Relaxed structures: P-3m1 TiSe2(0001) on Pnnm FeAs2(001)

6 cells of TiSe2(0001) on 2 of FeAs2(001), with [1-100] along [010]; the film is strained by −1.5% and −3.1% in the plane and +1.9% along its normal. The learned potential PET-MAD placed the film on the substrate, for up to three pairs of terminations. DFT then relaxed up to 6 Å on each side of the interface, with the rest of the substrate held and the rest of the film rigid, and the same atoms of each slab alone.

The interface (64 As, 32 Fe, 24 Se and 12 Ti atoms), relaxed in r2SCAN+rVV10:
132
Lattice="0 5.9521 0 -10.4822 0 0 0 0 46.08" pbc="T T F"
As -6.957 0.884 6.554
As -1.716 0.884 6.554
As -8.764 5.07 6.552
As -3.522 5.07 6.552
Fe -7.859 2.978 6.68
Fe -2.618 2.978 6.68
Fe -10.479 0.001 7.915
Fe -5.237 0.001 7.915
As -9.552 2.15 7.9
As -4.311 2.15 7.9
As -6.167 3.803 7.899
As -0.926 3.803 7.899
As -6.927 0.822 9.37
As -1.686 0.822 9.37
Fe -7.861 2.977 9.4
Fe -2.62 2.977 9.4
As -8.791 5.133 9.371
As -3.55 5.133 9.371
Fe -10.48 0.001 10.802
Fe -5.239 0.001 10.802
As -9.543 2.162 10.793
As -4.301 2.162 10.793
As -6.179 3.789 10.792
As -0.938 3.789 10.792
As -6.926 0.818 12.225
As -1.685 0.818 12.225
Fe -7.862 2.976 12.225
Fe -2.621 2.976 12.225
As -8.797 5.134 12.225
As -3.556 5.134 12.225
Fe -5.241 0 13.657
Fe 0 0 13.657
As -9.547 2.158 13.657
As -4.306 2.158 13.657
As -6.177 3.794 13.657
As -0.936 3.794 13.657
As -6.926 0.818 15.089
As -1.685 0.818 15.089
Fe -7.862 2.976 15.089
Fe -2.621 2.976 15.089
As -8.797 5.134 15.089
As -3.556 5.134 15.089
Fe -5.241 0 16.52
Fe 0 0 16.52
As -9.547 2.158 16.52
As -4.306 2.158 16.52
As -6.177 3.794 16.52
As -0.936 3.794 16.52
As -6.926 0.818 17.952
As -1.685 0.818 17.952
Fe -7.862 2.976 17.952
Fe -2.621 2.976 17.952
As -8.797 5.134 17.952
As -3.556 5.134 17.952
Fe -5.241 0 19.384
Fe 0 0 19.384
As -9.547 2.158 19.384
As -4.306 2.158 19.384
As -6.177 3.794 19.384
As -0.936 3.794 19.384
As -6.926 0.818 20.816
As -1.685 0.818 20.816
Fe -7.862 2.976 20.816
Fe -2.621 2.976 20.816
As -8.797 5.134 20.816
As -3.556 5.134 20.816
Fe -5.241 0 22.248
Fe 0 0 22.248
As -9.547 2.158 22.248
As -4.306 2.158 22.248
As -6.177 3.794 22.248
As -0.936 3.794 22.248
As -6.922 0.816 23.691
As -1.692 0.817 23.694
Fe -7.864 2.979 23.674
Fe -2.623 2.979 23.695
As -8.806 5.142 23.691
As -3.555 5.142 23.699
Fe -5.225 0.007 25.109
Fe -0.028 0.006 25.116
As -9.583 2.161 25.071
As -4.293 2.155 25.107
As -6.146 3.805 25.061
As -0.958 3.806 25.107
Fe -7.862 2.983 26.427
As -6.93 0.826 26.578
Fe -2.629 2.979 26.576
As -8.8 5.147 26.577
As -1.666 0.823 26.657
As -3.59 5.14 26.673
As -9.495 2.182 27.819
As -6.244 3.793 27.805
As -4.354 2.117 27.949
As -0.889 3.848 27.919
Fe -10.393 0.032 27.971
Fe -5.344 5.925 27.967
Se -7.794 2.929 30.223
Se -9.556 5.851 30.193
Se -5.93 5.915 30.26
Se -4.239 2.91 30.437
Se -0.863 2.96 30.397
Se -2.572 5.893 30.357
Ti -7.811 0.959 31.78
Ti -0.82 0.922 31.882
Ti -9.521 3.909 31.863
Ti -6.052 3.922 31.916
Ti -4.242 0.937 31.999
Ti -2.518 3.975 31.989
Se -9.501 1.9 33.365
Se -6.086 1.91 33.387
Se -7.797 4.925 33.37
Se -2.501 1.921 33.483
Se -4.343 4.877 33.484
Se -0.745 4.909 33.454
Se -7.785 2.895 36.459
Se -4.291 2.895 36.459
Se -0.797 2.895 36.459
Se -9.532 5.871 36.459
Se -6.038 5.871 36.459
Se -2.544 5.871 36.459
Ti -7.79 0.891 38.009
Ti -4.296 0.891 38.009
Ti -0.802 0.891 38.009
Ti -9.537 3.868 38.009
Ti -6.043 3.868 38.009
Ti -2.549 3.868 38.009
Se -9.531 1.886 39.559
Se -6.037 1.886 39.559
Se -2.543 1.886 39.559
Se -7.784 4.862 39.559
Se -4.29 4.862 39.559
Se -0.796 4.862 39.559

The slab of Pnnm FeAs2(001) alone (64 As and 32 Fe atoms), relaxed in r2SCAN+rVV10:
96
Lattice="0 5.9521 0 -10.4822 0 0 0 0 34.56" pbc="T T F"
As -6.957 0.884 6.598
As -1.716 0.884 6.598
As -8.764 5.07 6.595
As -3.522 5.07 6.595
Fe -7.859 2.978 6.724
Fe -2.618 2.978 6.724
As -9.552 2.15 7.943
As -4.311 2.15 7.943
As -6.167 3.803 7.943
As -0.926 3.803 7.943
Fe -10.479 0.001 7.958
Fe -5.237 0.001 7.958
As -6.927 0.822 9.414
As -1.686 0.822 9.414
Fe -7.861 2.977 9.443
Fe -2.62 2.977 9.443
As -8.791 5.133 9.414
As -3.55 5.133 9.414
Fe -10.48 0.001 10.846
Fe -5.239 0.001 10.846
As -9.543 2.162 10.836
As -4.301 2.162 10.836
As -6.179 3.789 10.836
As -0.938 3.789 10.836
As -6.926 0.818 12.269
As -1.685 0.818 12.269
Fe -7.862 2.976 12.269
Fe -2.621 2.976 12.269
As -8.797 5.134 12.269
As -3.556 5.134 12.269
Fe -5.241 0 13.7
Fe 0 0 13.7
As -9.547 2.158 13.7
As -4.306 2.158 13.7
As -6.177 3.794 13.7
As -0.936 3.794 13.7
As -6.926 0.818 15.132
As -1.685 0.818 15.132
Fe -7.862 2.976 15.132
Fe -2.621 2.976 15.132
As -8.797 5.134 15.132
As -3.556 5.134 15.132
Fe -5.241 0 16.564
Fe 0 0 16.564
As -9.547 2.158 16.564
As -4.306 2.158 16.564
As -6.177 3.794 16.564
As -0.936 3.794 16.564
As -6.926 0.818 17.996
As -1.685 0.818 17.996
Fe -7.862 2.976 17.996
Fe -2.621 2.976 17.996
As -8.797 5.134 17.996
As -3.556 5.134 17.996
Fe -5.241 0 19.427
Fe 0 0 19.427
As -9.547 2.158 19.427
As -4.306 2.158 19.427
As -6.177 3.794 19.427
As -0.936 3.794 19.427
As -6.926 0.818 20.859
As -1.685 0.818 20.859
Fe -7.862 2.976 20.859
Fe -2.621 2.976 20.859
As -8.797 5.134 20.859
As -3.556 5.134 20.859
Fe -5.241 0 22.291
Fe 0 0 22.291
As -9.547 2.158 22.291
As -4.306 2.158 22.291
As -6.177 3.794 22.291
As -0.936 3.794 22.291
As -6.927 0.817 23.724
As -1.685 0.817 23.724
Fe -7.861 2.975 23.725
Fe -2.62 2.975 23.725
As -8.797 5.133 23.723
As -3.556 5.133 23.723
Fe -5.241 5.951 25.13
Fe 0.001 5.951 25.13
As -9.546 2.155 25.157
As -4.304 2.155 25.157
As -6.177 3.796 25.157
As -0.936 3.796 25.157
As -6.913 0.824 26.617
As -1.672 0.824 26.617
Fe -7.861 2.975 26.596
Fe -2.62 2.975 26.596
As -8.809 5.125 26.616
As -3.568 5.125 26.616
Fe -5.24 5.95 27.892
Fe 0.001 5.95 27.892
As -9.576 2.092 27.988
As -4.335 2.092 27.988
As -6.145 3.857 27.987
As -0.904 3.857 27.987

The strained slab of P-3m1 TiSe2(0001) alone (24 Se and 12 Ti atoms), relaxed in r2SCAN+rVV10:
36
Lattice="0 5.9521 0 -10.4822 0 0 0 0 22.4" pbc="T T F"
Se -7.833 2.942 6.577
Se -4.339 2.942 6.577
Se -0.845 2.942 6.577
Se -9.581 5.918 6.577
Se -6.087 5.918 6.577
Se -2.593 5.918 6.577
Ti -7.832 0.966 8.132
Ti -4.338 0.968 8.135
Ti -0.844 0.968 8.134
Ti -9.58 3.943 8.134
Ti -6.086 3.943 8.134
Ti -2.592 3.945 8.132
Se -9.581 1.936 9.68
Se -6.088 1.936 9.68
Se -2.593 1.936 9.68
Se -7.833 4.912 9.68
Se -4.339 4.912 9.68
Se -0.845 4.911 9.68
Se -7.828 2.942 12.673
Se -4.334 2.942 12.673
Se -0.84 2.942 12.673
Se -9.575 5.918 12.673
Se -6.081 5.918 12.673
Se -2.587 5.918 12.673
Ti -7.832 0.938 14.222
Ti -4.338 0.938 14.222
Ti -0.844 0.938 14.222
Ti -9.579 3.914 14.222
Ti -6.085 3.914 14.222
Ti -2.591 3.914 14.222
Se -9.574 1.933 15.772
Se -6.08 1.933 15.772
Se -2.586 1.933 15.772
Se -7.827 4.909 15.772
Se -4.333 4.909 15.772
Se -0.839 4.909 15.772
